Relaxed structures from a DFT study of an O vacancy near the interface of amorphous SiO2 on amorphous InGaZnO4

They can include metastable forms and reference structures, such as a clean host or a free molecule. Learned potentials proposed many of the starting structures, and made any amorphous part.

A periodic cell (Ga40In40O299Si70Zn40, charge +2), relaxed in HSE06:
489
Lattice="11 11 0 -11 11 0 0 0 26.3236" pbc="T T T"
O -4.134 4.559 0.002
O -6.248 10.311 0.033
O 4.737 10.308 0.028
Si -1.689 10.066 0.088
Si 9.319 10.086 0.084
O -3.378 9.97 0.194
O 7.626 9.971 0.183
O -1.215 11.528 0.407
O 9.768 11.552 0.418
O -4.271 12.897 0.414
O 6.712 12.902 0.406
O 1.543 7.485 0.512
Zn -2.123 13.132 0.47
O 1.56 18.491 0.524
Zn 0.426 5.804 0.58
Zn 8.84 13.147 0.558
O -6.335 14.748 0.572
O 4.637 14.761 0.561
Zn 0.442 16.802 0.574
O 2.172 2.498 0.724
Ga -4.732 11.157 0.709
Ga 6.261 11.16 0.688
O 2.128 13.501 0.722
O -8.872 10.439 0.809
O 2.108 10.444 0.814
In -5.618 5.803 0.912
In 5.398 5.792 0.916
O -1.483 6.04 0.996
O -1.462 17.041 0.981
O 6.667 7.436 1.103
O -4.375 7.47 1.125
O -1.011 9.032 1.165
O -0.992 20.049 1.152
In -2.404 7.596 1.858
Ga 0.899 8.729 1.883
In -2.361 18.602 1.852
Ga 0.916 19.725 1.902
Zn 2.997 3.871 1.967
Zn 2.985 14.874 1.96
O -1.894 14.209 2.063
O -1.939 3.211 2.157
O 1.048 4.728 2.192
In -9.117 11.995 2.177
In 1.837 12.008 2.19
O 1.047 15.741 2.199
O -4.971 10.81 2.485
O 5.99 10.816 2.451
O 4.322 5.402 2.687
Zn -6.417 9.395 2.716
Zn 4.549 9.421 2.659
O 4.293 16.426 2.669
O 2.673 8.466 2.821
Ga -0.314 3.6 2.856
O -8.299 8.474 2.854
Ga -0.316 14.621 2.855
O -0.039 7.485 3.079
O 0.693 10.267 3.115
O -0.051 18.495 3.085
O 0.729 21.26 3.114
O 5.968 13.869 3.174
O 0.475 2.022 3.342
Zn -3.112 13.46 3.265
O -4.955 13.845 3.264
O -7.513 10.943 3.354
O 3.448 10.948 3.357
O 0.423 13.027 3.389
O -7.841 13.539 3.444
O 3.09 13.535 3.43
Zn 7.823 13.489 3.4
O -2.852 8.574 3.636
O 8.146 8.579 3.612
Zn 3.641 7.006 3.72
Zn -3.6 10.317 3.824
Zn 7.375 10.327 3.776
Ga -5.46 15.512 3.828
Ga 5.513 15.528 3.797
Zn 3.642 17.999 3.753
O -4.028 5.634 3.921
Zn 0.773 5.9 3.877
Zn 0.77 16.914 3.897
In -5.991 12.217 3.989
In 4.968 12.248 3.969
O -3.994 16.591 3.978
Ga 2.183 9.839 4.13
O 5.11 8.252 4.193
Ga -8.788 9.855 4.168
O -2.475 11.899 4.234
O 8.529 11.85 4.181
O -5.877 8.243 4.282
O -0.671 4.518 4.487
O -0.71 15.517 4.481
In -0.403 0.615 4.623
In -1.061 8.169 4.744
In -0.416 11.648 4.71
Zn -4.171 7.423 4.843
Zn 6.821 7.435 4.775
In -1.085 19.18 4.763
O 2.391 6.137 4.94
O 2.387 17.152 4.946
Ga -8.479 13.171 5.14
O 6.151 10.971 5.211
Ga 2.479 13.202 5.154
In -2.622 4.944 5.335
O -4.829 10.929 5.285
O -9.297 11.54 5.388
O 1.647 11.568 5.439
O -6.266 15.555 5.482
O 4.702 15.572 5.454
In -2.627 15.957 5.47
O 7.244 14.185 5.594
O -8.376 9.022 5.728
O 2.617 9.005 5.672
O -0.497 9.845 5.707
O -0.472 20.848 5.714
O -2.42 6.96 5.797
O -3.769 14.209 5.838
O -2.463 18.002 5.817
Zn 5.04 9.444 5.864
O -6.764 12.86 5.896
O 4.17 12.864 5.882
Zn -5.987 9.298 5.994
O 0.172 7.022 6.094
O 0.165 18.062 6.1
O 1.796 3.525 6.225
Ga 3.094 4.925 6.239
O 1.788 14.56 6.242
O -0.969 1.831 6.283
Zn -0.222 3.624 6.322
In -3.265 12.192 6.3
In 7.845 12.239 6.299
Zn -0.193 14.714 6.326
Ga 3.088 15.962 6.288
Ga 1.89 7.506 6.479
O -1.056 12.882 6.482
Ga 1.876 18.526 6.514
Ga 5.611 14.542 6.729
O 6.149 8.081 6.828
Ga -5.365 14.575 6.838
O -4.783 7.982 6.994
In 2.023 10.425 7.24
In -9.089 10.467 7.248
O -1.621 4.8 7.26
O -1.491 15.858 7.285
O 3.12 6.397 7.4
O 8.095 10.508 7.419
Ga -1.043 6.63 7.466
O 4.215 10.175 7.546
O -2.805 10.555 7.455
O 2.922 17.35 7.468
Ga -0.996 17.661 7.501
Zn -0.984 9.773 7.572
O -6.744 10.17 7.581
Ga -6.545 11.991 7.586
Ga 4.413 12.012 7.63
O 6.047 12.852 7.584
Zn -1.048 20.832 7.569
O -4.479 4.926 7.685
O -4.734 16.212 7.712
O 3.833 3.849 7.845
Zn 5.048 6.837 7.828
O -4.911 12.894 7.813
Ga 7.453 8.834 7.875
Ga -3.519 8.916 7.927
O 3.935 14.886 7.9
O 1.625 8.549 8.125
O -8.324 12.232 8.117
O 2.641 12.272 8.158
Zn -0.28 12.577 8.227
O 1.566 19.614 8.201
Zn -0.764 1.607 8.318
Ga 2.205 2.961 8.344
O -1.84 8.12 8.251
O -1.854 19.129 8.262
Zn -5.32 6.632 8.394
O 8.395 13.232 8.411
O 0.341 10.831 8.477
O -10.768 10.96 8.457
Ga 2.372 14.034 8.509
Ga -3.089 4.04 8.574
O 0.401 3.237 8.652
O 0.366 6.121 8.72
O 0.52 14.245 8.81
O 0.284 17.184 8.845
Ga -3.876 15.942 9.268
In 2.206 6.998 9.428
Ga 6.739 12.516 9.361
In 2.238 17.945 9.419
O -6.683 7.619 9.499
O 4.329 7.639 9.509
Ga -0.279 4.676 9.628
O 6.793 9.14 9.584
O -4.222 9.299 9.606
Ga -0.371 15.687 9.637
In -6.365 9.602 9.707
In 4.721 9.644 9.717
O 4.955 11.738 9.671
Zn -6.616 15.147 9.731
O -6.254 11.71 9.785
Ga -4.733 12.692 9.798
Zn 4.789 15.104 9.826
O -2.099 4.88 9.897
O 6.569 14.321 9.924
O -4.816 14.532 9.97
Zn 0.838 20.599 10
Zn 0.896 9.695 10.097
O -2.211 15.877 10.064
O 2.826 3.016 10.192
O 3.097 14.006 10.278
O -4.711 6.174 10.441
O -3.14 12.104 10.38
O 3.416 5.611 10.61
O 3.469 16.553 10.58
O -4.5 17.19 10.61
O -8.253 10.088 10.753
In -2.739 10.075 10.798
O 2.848 10.133 10.794
O 7.595 11.739 10.781
In 8.275 9.752 10.88
O 10.249 10.342 10.892
O -0.72 10.467 10.912
In -8.046 12.103 10.979
O 1.334 8.017 11.104
In 3.214 12.133 11.094
O 1.368 18.969 11.126
Ga -3.082 5.812 11.216
O 0.444 4.967 11.305
Ga -6.238 6.733 11.322
Ga 4.822 6.751 11.259
O 0.469 15.968 11.303
O -1.283 2.478 11.468
Zn 2.239 4.283 11.543
Zn 2.316 15.287 11.512
O -1.136 13.515 11.572
Ga -2.919 16.865 11.571
O -1.982 7.175 11.684
In 7.689 13.624 11.806
O -1.913 18.306 11.826
Ga -0.479 0.875 11.909
O 1.209 1.581 12.047
Ga -0.328 11.905 12.016
O -5.082 12.989 12.021
In -3.102 13.582 12.023
O -6.278 8.499 12.057
O 4.78 8.476 12.062
O 1.353 12.61 12.094
O 5.687 13.447 12.346
In 0.088 6.894 12.368
In 0.178 17.893 12.433
Zn -0.521 3.832 12.642
O -3.415 4.593 12.561
In -8.322 8.919 12.746
O -3.45 9.65 12.693
Zn -0.267 14.835 12.717
O -3.427 15.54 12.707
In 2.719 8.892 12.764
O 7.58 9.509 12.814
O 4.588 5.732 13.048
O -7.375 12.164 12.984
O 4.569 16.706 13.07
O 3.639 12.08 13.164
O 2.478 4.165 13.444
O 2.197 6.849 13.371
Zn -2.506 8.029 13.357
Si -5.822 12.463 13.373
O 2.202 17.856 13.424
Ga -5.27 9.203 13.52
Ga 5.786 9.187 13.546
O -1.056 11.033 13.53
O 9.927 11.015 13.489
O 2.434 15.18 13.455
Si 5.152 12.526 13.589
Zn -2.396 19.047 13.638
O -0.738 5.478 13.69
O -0.625 8.38 13.718
O 5.965 11.125 13.737
O -0.782 16.482 13.694
O 1.377 10.081 13.781
O -9.592 10.19 13.787
O -5.103 11.084 13.845
O -0.501 19.387 13.821
Si 3.131 5.618 13.872
Zn 7.927 11.197 13.884
In 5.991 15.245 13.912
Si 3.136 16.614 13.912
In 1.908 2.042 14.009
O 8.235 13.105 14.039
In -5.038 15.41 14.026
Zn -3.104 11.122 14.055
O -2.717 13.041 14.11
In 1.994 13.085 14.094
O -0.139 2.686 14.175
Si -0.146 9.839 14.213
O -0.082 13.668 14.239
Si -0.106 20.9 14.229
O -4.22 7.866 14.355
O 6.767 7.798 14.458
O -6.924 9.174 14.538
O 4.123 9.178 14.531
O -5.765 13.618 14.47
O 5.159 13.571 14.791
Si -1.529 2.564 15.012
Si -1.472 13.53 15.065
Si -1.221 5.467 15.232
Si -1.199 16.441 15.26
O 3.494 5.615 15.448
O -4.642 5.421 15.472
O -2.296 6.662 15.478
O 3.453 16.588 15.491
O -2.263 17.654 15.534
O -1.906 4.041 15.566
Si -3.926 6.813 15.596
O -1.875 15.012 15.596
O -4.586 16.398 15.664
Si -3.898 17.812 15.725
O -0.594 9.979 15.783
O -0.563 21.063 15.786
O -8.806 13.002 15.959
Si -6.95 9.646 16.107
Si 4.087 9.664 16.099
O 2.127 13.013 16.06
O 0.123 16.648 16.139
O 0.078 5.676 16.151
O -1.275 1.568 16.254
O 5.416 10.551 16.309
O -1.225 12.518 16.29
O -5.608 10.509 16.354
O -3.084 10.779 16.418
O -8.239 10.506 16.527
O 2.783 10.509 16.498
O 7.926 10.768 16.468
Si -1.464 10.975 16.703
Si 9.528 11.031 16.703
Si 3.65 5.103 16.989
O -4.339 7.509 16.987
O -6.557 14.709 16.996
Si 3.651 16.095 17.029
O 6.707 7.51 17.114
O -6.827 8.399 17.109
O 4.227 8.429 17.114
Si -8.511 11.992 17.149
O 4.419 14.699 17.087
Si 2.492 11.962 17.193
Si -4.472 11.158 17.26
Si 6.539 11.156 17.273
O 6.32 12.748 17.43
O -4.697 12.757 17.366
O 2.155 4.957 17.603
Si 0.634 5.513 17.642
O 2.161 15.977 17.668
Si 0.638 16.506 17.653
O 4.534 6.082 17.935
Si -5.71 7.501 17.854
Si 5.286 7.503 17.907
Si -6.026 13.52 17.936
O 4.562 17.074 17.946
O -7.208 12.424 18.03
Si 4.975 13.494 17.98
O 3.802 12.382 18.063
O -1.108 10.731 18.242
O 9.912 10.783 18.236
O 1.277 11.82 18.246
O -9.741 11.938 18.189
O 0.626 6.999 18.287
O 0.575 17.993 18.293
O -0.344 4.552 18.506
O -0.356 15.526 18.475
O -4.456 10.539 18.75
O 6.508 10.492 18.744
Si -0.06 0.726 19.07
Si -0.076 11.672 19.085
O -0.895 2.087 19.305
O -5.225 8.081 19.295
O -0.883 13.056 19.277
O 5.718 8.065 19.368
O -5.63 14.117 19.39
O 5.365 14.073 19.443
O 2.635 8.12 19.622
O 2.612 19.1 19.605
Si 1.197 7.383 19.733
Si -0.625 14.567 19.746
Si 1.164 18.387 19.731
Si -0.631 3.595 19.774
Si -5.097 9.594 19.895
Si 5.886 9.594 19.927
O -6.629 9.95 20.302
O 3.135 3.975 20.441
O 4.368 9.975 20.358
O 0.201 8.388 20.512
O 0.258 11.021 20.511
O -10.671 11.053 20.472
O 3.139 15.022 20.456
O 0.187 19.417 20.499
O 1.398 6.026 20.571
O 1.345 17.034 20.582
O 0.667 3.527 20.718
O -1.872 4.13 20.69
O 0.679 14.514 20.682
Si -6.281 14.847 20.662
Si 4.716 14.842 20.687
O -1.87 15.103 20.653
O 5.252 5.365 20.868
Si -7.645 8.825 20.853
Si 3.355 8.838 20.887
O 5.288 16.347 20.883
Si 1.804 4.571 21.104
Si 1.785 15.581 21.101
O -4.26 9.754 21.255
O 6.75 9.768 21.268
Si 0.643 20.736 21.335
Si 0.629 9.709 21.358
O -6.931 7.657 21.733
O -8.786 9.587 21.705
O 2.202 9.596 21.724
O 4.06 7.668 21.775
O -5.999 14 22.005
O 4.966 13.997 22.038
Si -5.982 6.398 22.077
Si 5.023 6.409 22.079
Si -2.158 14.977 22.238
Si -2.173 3.965 22.269
O -4.527 6.958 22.448
O 6.489 6.961 22.417
O -3.432 14.04 22.519
O 7.548 14.026 22.52
O 1.954 4.718 22.697
O 1.917 15.718 22.698
O -0.145 20.822 22.721
O -2.097 8.02 22.833
O -0.141 9.769 22.753
Si -4.218 10.361 22.77
Si 6.779 10.367 22.787
O -2.087 19.052 22.826
O -4.884 11.831 22.857
O 6.092 11.826 22.886
O -0.84 3.426 23.001
O -2.468 5.398 23.021
Si -4.856 13.427 22.981
Si 6.122 13.424 22.998
O -0.815 14.448 22.961
O -2.437 16.424 22.96
O -2.635 10.591 23.075
O 8.359 10.617 23.089
Si -3.143 6.87 23.222
Si -3.123 17.884 23.191
O 4.395 5.566 23.344
O 4.362 16.567 23.332
Si -1.556 9.447 23.404
Si 9.454 9.481 23.396
O -4.882 9.384 23.848
Si 2.946 5.059 23.903
O 6.126 9.37 23.853
Si 2.917 16.059 23.899
O -5.195 13.872 24.509
O 5.792 13.89 24.518
Si -0.428 14.467 24.532
Si -0.434 3.457 24.569
O 2.381 6.336 24.738
O 2.36 17.341 24.736
O 0.737 2.378 24.832
O 2.985 3.695 24.796
O -3.411 6.918 24.831
O 0.72 13.369 24.812
O 2.957 14.698 24.796
O -3.394 17.909 24.801
O -1.333 9.384 24.993
O -1.307 20.42 24.983
O -8.172 9.086 25.071
O 2.819 9.082 25.08
O -8.023 11.923 25.112
O 2.961 11.924 25.118
O -0.117 4.945 25.171
O -1.88 14.196 25.248
O -0.112 15.943 25.161
O -1.869 3.187 25.313
Si 2.248 2.372 25.424
Si 2.225 13.37 25.424
In -2.307 5.265 25.636
In -4.813 8.443 25.617
In 6.209 8.43 25.62
In -2.296 16.273 25.626
Si 2.752 7.575 25.712
Si 2.75 18.579 25.704
Si -7.847 10.479 25.878
Si 3.138 10.479 25.884
Si -5.039 14.213 26.078
Si 5.943 14.22 26.089
O -6.696 7.287 26.178
O 4.303 7.287 26.207
O -4.119 15.552 26.309

A periodic cell (Ga40In40O299Si70Zn40), relaxed in HSE06:
489
Lattice="11 11 0 -11 11 0 0 0 26.3236" pbc="T T T"
O 4.751 10.344 0.023
O -4.126 15.574 0.009
Si -1.692 10.083 0.071
Si 9.308 10.114 0.084
O -3.382 9.985 0.167
O 7.617 9.99 0.183
O -1.238 11.556 0.358
O 9.739 11.589 0.393
O -4.287 12.92 0.413
O 6.708 12.919 0.422
O 1.556 7.511 0.542
Zn -2.137 13.159 0.547
O 1.569 18.526 0.519
Zn -2.163 2.192 0.61
Zn 0.447 5.816 0.572
O -6.358 14.795 0.561
O 4.641 14.785 0.558
Zn 0.454 16.84 0.562
O 2.175 2.526 0.725
Ga -4.732 11.178 0.697
Ga 6.266 11.178 0.723
O 2.165 13.523 0.713
O -8.851 10.473 0.82
O 2.13 10.47 0.836
In -5.606 5.817 0.916
In 5.403 5.823 0.943
O -1.457 6.06 0.981
O -1.447 17.097 0.977
O -4.336 7.461 1.099
O 6.668 7.472 1.113
O -1.009 9.065 1.161
O -0.99 20.091 1.155
In -2.37 7.599 1.873
Ga 0.913 8.747 1.928
In -2.357 18.64 1.869
Ga 0.945 19.765 1.909
Zn 3.01 3.9 1.986
Zn 2.999 14.901 1.974
O -1.929 14.297 2.087
O -1.946 3.271 2.193
O 1.06 4.773 2.194
In -9.083 12.038 2.205
In 1.904 12.04 2.198
O 1.078 15.775 2.159
O -4.974 10.8 2.458
O 6.035 10.809 2.488
O 4.321 5.441 2.702
Zn -6.396 9.411 2.733
O 4.339 16.436 2.685
O -8.266 8.501 2.848
Zn 4.607 9.421 2.763
Ga -0.302 14.661 2.811
Ga -0.303 3.653 2.871
O 2.701 8.495 2.868
O -0.056 7.53 3.117
O -10.239 10.292 3.129
O -0.017 18.537 3.081
O 0.704 10.265 3.162
O -5.038 13.889 3.16
O 5.992 13.865 3.209
O 0.438 2.04 3.292
O 0.413 13.036 3.255
O -7.478 10.971 3.372
O 3.493 10.965 3.382
O 3.111 13.544 3.428
O -7.875 13.559 3.447
Zn -3.159 13.611 3.359
Zn 7.86 13.552 3.49
O -2.865 8.552 3.628
O 8.168 8.604 3.627
Zn 3.655 7.021 3.77
Zn -3.551 10.329 3.753
Zn 7.437 10.357 3.842
Ga -5.44 15.547 3.833
Ga 5.562 15.538 3.818
Zn 3.671 18.021 3.758
Zn 0.809 5.957 3.893
O -3.972 16.644 3.915
Zn 0.809 16.948 3.886
O -3.977 5.641 3.956
In -5.946 12.237 4.003
In 5.041 12.224 4.032
O -2.489 11.931 4.08
Ga -8.757 9.888 4.173
Ga 2.218 9.882 4.17
O 5.126 8.247 4.298
O -5.856 8.251 4.29
O 8.564 11.901 4.252
O -0.632 15.571 4.434
O -0.618 4.579 4.507
In -0.422 11.693 4.616
In -0.349 0.685 4.661
Zn 6.857 7.435 4.831
In -1.083 8.253 4.787
In -1.041 19.23 4.764
Zn -4.151 7.434 4.869
O 2.425 17.162 4.931
O 2.402 6.195 4.972
O -4.749 10.917 5.249
Ga -8.417 13.231 5.19
Ga 2.538 13.203 5.159
O 6.199 10.919 5.272
In -2.564 4.98 5.402
O -9.26 11.598 5.416
O 1.633 11.598 5.407
In -2.559 15.989 5.385
O -3.711 14.223 5.53
O -6.206 15.638 5.508
O 4.759 15.575 5.475
O 7.318 14.215 5.605
O -8.363 9.059 5.723
O -1.016 10.035 5.729
O -0.535 20.925 5.719
O 2.5 9.093 5.756
O -2.404 18.017 5.791
O -2.407 6.991 5.856
O 4.208 12.832 5.899
O -6.722 12.878 5.896
Zn -5.943 9.344 5.977
Zn 5.125 9.346 5.999
O 0.151 7.191 6.144
O 0.214 18.12 6.096
O 1.909 3.604 6.25
In -3.155 12.221 6.179
O 1.865 14.579 6.206
O -0.863 1.943 6.309
Zn -0.081 3.732 6.343
Ga 3.166 5.02 6.308
O -1.042 12.943 6.255
Zn -0.106 14.694 6.277
Ga 3.134 15.99 6.28
In 7.955 12.296 6.365
Ga 1.915 18.577 6.537
Ga 1.873 7.575 6.555
Ga -5.261 14.596 6.783
Ga 5.666 14.581 6.781
O 6.261 7.949 6.974
O -4.74 8.047 7
O -1.416 15.879 7.195
O -1.515 4.858 7.309
In -8.96 10.55 7.282
In 1.956 10.58 7.3
O 2.982 17.389 7.446
O 2.91 6.392 7.485
Ga -1.046 6.751 7.513
O -6.737 10.198 7.542
O 4.253 10.153 7.544
O 8.13 10.585 7.54
Ga -0.94 17.691 7.5
Ga -6.441 12.018 7.644
Ga 4.53 11.972 7.643
O -4.784 12.873 7.57
O 6.137 12.885 7.583
Zn -0.97 20.928 7.613
O -4.381 4.958 7.703
Zn -1.074 10.049 7.678
O -4.265 15.853 7.771
Ga 7.552 8.863 7.896
O -3.088 10.848 7.865
O 4.007 14.911 7.913
O -6.917 14.951 7.946
Ga -3.54 8.997 7.997
O -1.826 8.31 8.239
O -8.193 12.33 8.223
O 2.785 12.277 8.226
O -1.74 19.194 8.234
O 1.643 19.677 8.212
Zn -0.573 1.75 8.334
O 1.6 8.723 8.26
Zn -0.832 12.886 8.329
Zn 5.78 6.558 8.396
Zn -5.254 6.666 8.42
O -10.657 11.053 8.443
O 0.232 11.191 8.39
O 8.521 13.264 8.434
Ga 2.502 3.097 8.543
Ga 2.431 14.037 8.511
Ga -3.015 4.052 8.622
Ga -2.819 14.761 8.575
O 0.623 14.335 8.725
O 0.654 3.353 8.768
O 0.284 6.315 8.823
O 0.371 17.251 8.82
Ga -4.091 12.127 9.315
In 2.286 7.023 9.435
Ga 6.852 12.469 9.369
In 2.306 17.971 9.412
O -6.64 7.618 9.498
O 4.43 7.587 9.475
Ga -0.204 4.773 9.641
O 6.873 9.029 9.619
O -5.906 11.647 9.633
O 5.088 11.679 9.635
Ga -0.198 15.729 9.635
O -4.185 9.031 9.718
In -6.278 9.59 9.741
In 4.78 9.582 9.668
O -2.044 4.914 9.946
O -4.159 14.003 9.852
O 6.65 14.288 9.925
Zn -5.893 14.981 9.861
Zn 4.861 15.098 9.858
O -2.032 15.9 9.872
Zn 0.956 9.632 10.002
Zn 0.941 20.634 9.982
O 3.176 14.008 10.291
O -7.704 14.056 10.311
O -4.723 6.083 10.461
O -4.825 16.819 10.47
O 3.319 5.672 10.65
O 3.479 16.556 10.588
O -8.128 10.14 10.75
O 2.915 10.097 10.725
O -0.653 10.264 10.83
O 10.321 10.324 10.832
O -3.213 11.556 10.822
O 7.69 11.7 10.813
In 8.36 9.669 10.893
In -2.581 9.491 10.985
In -7.821 12.133 11.01
In 3.19 12.093 10.99
O 1.408 18.994 11.118
Ga -3.074 5.824 11.244
O 1.404 8.016 11.161
Ga -3.082 16.724 11.184
O 0.524 4.97 11.331
Ga -6.228 6.702 11.349
Ga 4.734 6.674 11.318
O 0.534 15.952 11.323
O -1.227 2.479 11.428
O -1.213 13.443 11.412
Zn 2.375 4.273 11.54
Zn 2.364 15.262 11.537
O -2.048 7.289 11.682
O -2.077 18.188 11.662
Ga -0.396 0.876 11.827
Ga -0.396 11.832 11.801
In -3.247 13.504 11.77
In 7.748 13.626 11.806
O 1.3 1.593 11.96
O 1.306 12.519 11.962
O 4.765 8.418 12.073
O -6.262 8.45 12.082
O -5.274 13.425 12.297
In 0.134 17.869 12.335
In 0.198 6.873 12.402
O 5.74 13.467 12.357
O -3.35 15.505 12.541
Zn -0.438 3.815 12.597
O -3.385 4.604 12.586
Zn -0.475 14.804 12.586
In 2.726 8.887 12.748
In -8.304 8.879 12.758
O 7.585 9.452 12.802
O -3.408 9.417 12.896
O 4.582 5.638 13.082
O -7.388 12.109 13.082
O 3.63 12.101 13.064
O 4.578 16.669 13.09
O 2.218 6.828 13.432
O -1.046 10.991 13.383
O 9.945 11.022 13.393
O 2.199 17.82 13.396
O 2.45 4.141 13.477
Ga 5.772 9.157 13.521
Si -5.864 12.501 13.521
Si 5.137 12.504 13.545
O 2.47 15.132 13.468
Zn -2.497 18.843 13.505
Zn -2.47 7.837 13.612
Ga -5.239 9.148 13.55
O -5.066 11.088 13.641
O -0.747 16.464 13.644
O -0.767 5.474 13.654
O -0.577 8.342 13.716
O 5.946 11.096 13.66
Zn 7.924 11.168 13.736
O -0.606 19.359 13.653
O -9.631 10.1 13.763
O 1.393 10.095 13.777
Zn -3.074 11.142 13.775
Si 3.143 5.578 13.914
In -4.977 15.182 13.867
In 5.975 15.187 13.902
Si 3.125 16.583 13.907
In 1.919 2.047 13.995
O -2.757 13.033 14.004
In 1.907 13.009 13.971
O 8.244 13.063 14
O -0.127 2.663 14.131
Si -0.145 9.842 14.145
O -0.131 13.653 14.12
Si -0.169 20.841 14.128
O -4.365 7.7 14.44
O 6.683 7.751 14.424
O -6.909 9.189 14.533
O 4.108 9.196 14.518
O -5.824 13.515 14.748
O 5.144 13.502 14.784
Si -1.514 2.508 14.963
Si -1.515 13.505 14.956
Si -1.231 5.409 15.2
Si -1.226 16.411 15.183
O -2.34 6.598 15.425
O -2.322 17.605 15.412
O -1.892 3.98 15.538
O -4.623 5.242 15.55
O 3.442 5.609 15.5
O -1.898 14.983 15.513
O -4.619 16.279 15.498
O 3.428 16.618 15.495
Si -3.992 6.675 15.649
Si -3.967 17.7 15.625
O -0.644 9.994 15.698
O -0.663 20.973 15.683
O 2.121 12.948 15.943
O -8.868 12.969 15.964
O 0.047 5.647 16.138
Si -6.923 9.67 16.094
Si 4.081 9.662 16.084
O 0.047 16.645 16.131
O -1.248 1.503 16.193
O -1.251 12.517 16.203
O -5.61 10.593 16.278
O 5.39 10.584 16.291
O -8.239 10.479 16.531
O 2.763 10.466 16.525
O -3.098 10.762 16.474
O 7.9 10.762 16.486
Si -1.488 10.985 16.649
Si 9.51 10.972 16.643
Si 3.608 5.095 17.026
Si 3.594 16.1 17.023
O -4.32 7.337 17.081
O 6.688 7.346 17.06
O -6.73 8.443 17.108
O 4.266 8.422 17.085
Si -8.514 11.97 17.142
Si 2.479 11.959 17.128
O -6.598 14.712 17.076
O 4.388 14.72 17.078
Si -4.483 11.175 17.251
Si 6.515 11.177 17.257
O -4.68 12.77 17.425
O 6.312 12.772 17.419
O 2.108 4.945 17.641
Si 0.588 5.489 17.638
O 2.097 15.945 17.639
Si 0.579 16.494 17.632
Si -5.715 7.469 17.892
Si 5.294 7.466 17.875
Si 4.954 13.505 17.947
O 4.476 6.085 17.976
O -7.204 12.391 18.016
O 3.786 12.392 18.002
Si -6.036 13.505 17.957
O 4.456 17.095 17.974
O -1.067 10.738 18.177
O 9.949 10.733 18.167
O -9.716 11.909 18.218
O 1.276 11.896 18.205
O 0.549 6.979 18.277
O 0.546 17.983 18.275
O -0.392 4.522 18.494
O -0.404 15.528 18.485
O -4.532 10.507 18.723
O 6.472 10.52 18.735
Si -0.066 0.686 19.036
Si -0.069 11.687 19.036
O -0.904 2.047 19.276
O -5.249 8.056 19.337
O 5.755 8.06 19.32
O -0.904 13.05 19.271
O -5.664 14.072 19.434
O 5.329 14.065 19.427
O 2.58 8.094 19.589
O 2.578 19.1 19.588
Si 1.138 7.37 19.713
Si -0.658 14.559 19.75
Si 1.137 18.372 19.711
Si -0.65 3.554 19.759
Si -5.137 9.589 19.895
Si 5.863 9.586 19.892
O -6.668 9.941 20.308
O 4.331 9.939 20.301
O 3.115 4.004 20.474
O 0.155 8.388 20.492
O -10.724 11.015 20.454
O 0.278 11.019 20.455
O 3.109 14.995 20.465
O 0.153 19.385 20.496
O 1.329 6.02 20.564
O 1.335 17.021 20.559
O 0.65 3.51 20.706
O -1.892 4.075 20.68
O 0.643 14.515 20.694
Si -6.304 14.834 20.686
Si 4.69 14.83 20.676
O -1.902 15.081 20.666
Si -7.682 8.811 20.845
Si 3.32 8.81 20.843
O 5.267 5.341 20.878
O 5.256 16.339 20.863
Si 1.763 4.577 21.11
Si 1.76 15.575 21.101
O -4.29 9.787 21.246
Si 0.606 9.711 21.323
O 6.701 9.767 21.252
Si 0.604 20.709 21.325
O -6.963 7.644 21.722
O 4.039 7.646 21.723
O -8.825 9.566 21.699
O 2.177 9.567 21.696
O -6.038 13.993 22.037
O 4.959 13.997 22.032
Si -5.997 6.396 22.056
Si 5.005 6.401 22.067
Si -2.185 3.953 22.264
Si -2.186 14.967 22.252
O -4.537 6.954 22.411
O 6.46 6.967 22.43
O -3.461 14.03 22.531
O 7.535 14.021 22.535
O 1.899 4.751 22.704
O -0.171 9.799 22.715
O 1.899 15.743 22.695
O -0.173 20.805 22.715
O -2.111 8.032 22.812
Si -4.242 10.366 22.771
Si 6.751 10.363 22.771
O -2.114 19.044 22.834
O -4.915 11.831 22.899
O 6.069 11.825 22.879
O -0.856 3.422 23.009
O -2.47 5.407 22.971
Si -4.886 13.43 23.007
Si 6.106 13.421 23.001
O -0.847 14.444 22.985
O -2.471 16.42 22.956
O -2.659 10.598 23.072
O 8.334 10.61 23.06
Si -3.152 6.871 23.19
Si -3.151 17.878 23.202
O 4.354 5.576 23.329
O 4.357 16.569 23.32
Si -1.572 9.458 23.389
Si 9.424 9.478 23.394
O -4.892 9.357 23.827
O 6.11 9.367 23.845
Si 2.908 5.082 23.903
Si 2.91 16.076 23.893
O -5.213 13.903 24.525
O 5.778 13.882 24.523
Si -0.445 3.466 24.577
Si -0.444 14.48 24.555
O 2.368 17.362 24.735
O 0.723 2.386 24.84
O 2.958 3.715 24.786
O 2.367 6.362 24.754
O -3.415 6.913 24.799
O 0.72 13.394 24.821
O 2.959 14.711 24.778
O -3.414 17.908 24.811
O -1.333 9.389 24.976
O -1.333 20.439 24.98
O -8.172 9.111 25.069
O 2.82 9.105 25.097
O -8.033 11.946 25.105
O 2.954 11.936 25.11
O -0.116 4.96 25.159
O -0.121 15.966 25.157
O -1.873 3.208 25.336
O -1.88 14.211 25.296
Si 2.237 2.391 25.431
Si 2.23 13.389 25.421
In -2.306 5.289 25.637
In -4.801 8.454 25.616
In 6.203 8.456 25.629
Si 2.755 7.598 25.731
In -2.302 16.286 25.66
Si 2.76 18.604 25.704
Si -7.842 10.506 25.877
Si 3.149 10.504 25.897
Si -5.053 14.241 26.096
Si 5.943 14.23 26.091
O -6.688 7.306 26.179
O 4.307 7.306 26.207
O -4.131 4.569 26.311
O -6.238 10.339 26.316
